Relaxed surfaces of RuIr2Si2 (P-3m1)

Miller indices refer to the conventional cell with roughly a = 4.0 Å, c = 5.2 Å. A slab's termination, or an adsorbate's site, needn't be the most stable one. Unless it was free, the lattice is the bulk crystal's, which may come from another functional.

A (01-11) slab (6 Ir, 3 Ru and 6 Si atoms), relaxed in r2SCAN:
15
Lattice="3.9702 0 0 -1.9851 6.17 0 0 0 22.8077" pbc="T T F"
Si 1.986 4.055 7.456
Ru 0.001 0.004 8.603
Ir 0 4.062 8.574
Ir 1.986 1.976 8.652
Si 0 2.112 9.931
Si 0.001 5.958 9.981
Ru 1.985 1.916 11.404
Ir -0.001 3.97 11.443
Ir 1.986 6.032 11.365
Si 1.985 4.044 12.827
Si 0 1.72 12.876
Ir 1.985 1.856 14.156
Ru -0.001 3.828 14.204
Ir 1.985 5.94 14.234
Si 0 5.947 15.352

A (01-11) slab with O added as an adsorbate (12 Ir, 1 O, 6 Ru and 12 Si atoms), relaxed in r2SCAN with the first 18 atoms held:
31
Lattice="1.9851 6.17 0 -7.9404 0 0 0 0 22.8077" pbc="T T F"
Si -5.955 4.055 6.206
Si -1.985 4.055 6.206
Ir -3.97 4.062 7.324
Ir 0 4.062 7.324
Ru -3.97 0.004 7.353
Ru 0.001 0.004 7.353
Ir -5.955 1.976 7.402
Ir -1.985 1.976 7.402
Si -3.97 2.112 8.681
Si 0 2.112 8.681
Si -3.97 5.958 8.731
Si 0.001 5.958 8.731
Ir -5.954 6.032 10.115
Ir -1.984 6.032 10.115
Ru -5.955 1.916 10.154
Ru -1.985 1.916 10.154
Ir -3.971 3.97 10.193
Ir -0.001 3.97 10.193
Si -3.964 1.731 11.611
Si -0.016 1.771 11.634
Si -1.962 4.043 11.591
Si -5.97 4.064 11.571
Ir -5.944 1.874 12.902
Ir -2.012 1.868 12.929
Ru -3.977 3.847 12.928
Ru 0.023 3.847 13.025
Ir -5.968 5.986 12.96
Ir -1.972 5.972 12.969
Si -3.976 5.943 14.07
Si 0.004 5.974 14.205
O 0.014 4.544 14.99

A (01-11) slab with O added as an adsorbate (12 Ir, 1 O, 6 Ru and 12 Si atoms), relaxed in r2SCAN with the first 18 atoms held:
31
Lattice="1.9851 6.17 0 -7.9404 0 0 0 0 22.8077" pbc="T T F"
Si -5.955 4.055 6.206
Si -1.985 4.055 6.206
Ir -3.97 4.062 7.324
Ir 0 4.062 7.324
Ru -3.97 0.004 7.353
Ru 0.001 0.004 7.353
Ir -5.955 1.976 7.402
Ir -1.985 1.976 7.402
Si -3.97 2.112 8.681
Si 0 2.112 8.681
Si -3.97 5.958 8.731
Si 0.001 5.958 8.731
Ir -5.954 6.032 10.115
Ir -1.984 6.032 10.115
Ru -5.955 1.916 10.154
Ru -1.985 1.916 10.154
Ir -3.971 3.97 10.193
Ir -0.001 3.97 10.193
Si 0.034 1.73 11.608
Si -4.005 1.751 11.615
Si -5.949 3.996 11.604
Si -1.991 4.051 11.566
Ir -5.962 1.868 12.928
Ir -1.98 1.859 12.869
Ir -5.942 5.921 12.946
Ir -1.995 5.945 12.949
Ru -3.928 3.842 13.014
Ru -0.037 3.828 12.981
Si 0.004 5.971 14.057
Si -3.97 5.96 14.199
O -5.951 1.185 15.019

A (01-11) slab with O added as an adsorbate (12 Ir, 1 O, 6 Ru and 12 Si atoms), relaxed in r2SCAN with the first 18 atoms held:
31
Lattice="1.9851 6.17 0 -7.9404 0 0 0 0 22.8077" pbc="T T F"
Si -5.955 4.055 6.206
Si -1.985 4.055 6.206
Ir -3.97 4.062 7.324
Ir 0 4.062 7.324
Ru -3.97 0.004 7.353
Ru 0.001 0.004 7.353
Ir -5.955 1.976 7.402
Ir -1.985 1.976 7.402
Si -3.97 2.112 8.681
Si 0 2.112 8.681
Si -3.97 5.958 8.731
Si 0.001 5.958 8.731
Ir -5.954 6.032 10.115
Ir -1.984 6.032 10.115
Ru -5.955 1.916 10.154
Ru -1.985 1.916 10.154
Ir -3.971 3.97 10.193
Ir -0.001 3.97 10.193
Si -3.967 1.721 11.636
Si 0.004 1.72 11.626
Si -5.958 4.042 11.579
Si -1.987 4.045 11.576
Ir -5.954 1.858 12.899
Ir -1.977 1.865 12.907
Ru -3.975 3.839 12.937
Ru -0.002 3.824 12.96
Ir -5.932 5.942 12.978
Ir -2.008 5.939 12.981
Si 0.001 5.947 14.064
Si -3.972 5.964 14.269
O -3.98 5.898 15.81

A (01-11) slab with CO added as an adsorbate (1 C, 12 Ir, 1 O, 6 Ru and 12 Si atoms), relaxed in r2SCAN with the first 18 atoms held:
32
Lattice="1.9851 6.17 0 -7.9404 0 0 0 0 22.8077" pbc="T T F"
Si -5.955 4.055 6.206
Si -1.985 4.055 6.206
Ir -3.97 4.062 7.324
Ir 0 4.062 7.324
Ru -3.97 0.004 7.353
Ru 0.001 0.004 7.353
Ir -5.955 1.976 7.402
Ir -1.985 1.976 7.402
Si -3.97 2.112 8.681
Si 0 2.112 8.681
Si -3.97 5.958 8.731
Si 0.001 5.958 8.731
Ir -5.954 6.032 10.115
Ir -1.984 6.032 10.115
Ru -5.955 1.916 10.154
Ru -1.985 1.916 10.154
Ir -3.971 3.97 10.193
Ir -0.001 3.97 10.193
Si -3.966 1.724 11.614
Si 0.004 1.741 11.627
Si -5.96 4.04 11.565
Si -1.987 4.045 11.573
Ir -5.93 1.859 12.911
Ir -2 1.875 12.914
Ru -3.982 3.835 12.949
Ir -5.951 5.946 12.961
Ir -1.991 5.951 12.971
Ru 0.002 3.811 13.092
Si -3.974 5.944 14.093
Si 0.003 5.995 14.082
C -0.004 3.2 14.854
O 0.001 2.803 15.935

A (01-11) slab with CO added as an adsorbate (1 C, 12 Ir, 1 O, 6 Ru and 12 Si atoms), relaxed in r2SCAN with the first 18 atoms held:
32
Lattice="1.9851 6.17 0 -7.9404 0 0 0 0 22.8077" pbc="T T F"
Si -5.955 4.055 6.206
Si -1.985 4.055 6.206
Ir -3.97 4.062 7.324
Ir 0 4.062 7.324
Ru -3.97 0.004 7.353
Ru 0.001 0.004 7.353
Ir -5.955 1.976 7.402
Ir -1.985 1.976 7.402
Si -3.97 2.112 8.681
Si 0 2.112 8.681
Si -3.97 5.958 8.731
Si 0.001 5.958 8.731
Ir -5.954 6.032 10.115
Ir -1.984 6.032 10.115
Ru -5.955 1.916 10.154
Ru -1.985 1.916 10.154
Ir -3.971 3.97 10.193
Ir -0.001 3.97 10.193
Si -4 1.727 11.621
Si 0.038 1.734 11.621
Si -5.96 4.029 11.573
Si -1.988 4.053 11.554
Ir -1.975 1.859 12.879
Ru -0.049 3.87 12.946
Ru -3.935 3.838 12.952
Ir -5.955 5.946 12.957
Ir -1.983 5.951 12.968
Ir -5.959 1.941 13.091
Si -3.971 5.873 14.089
Si 0.004 5.975 14.092
C -5.977 2.572 14.853
O -6.001 2.973 15.931
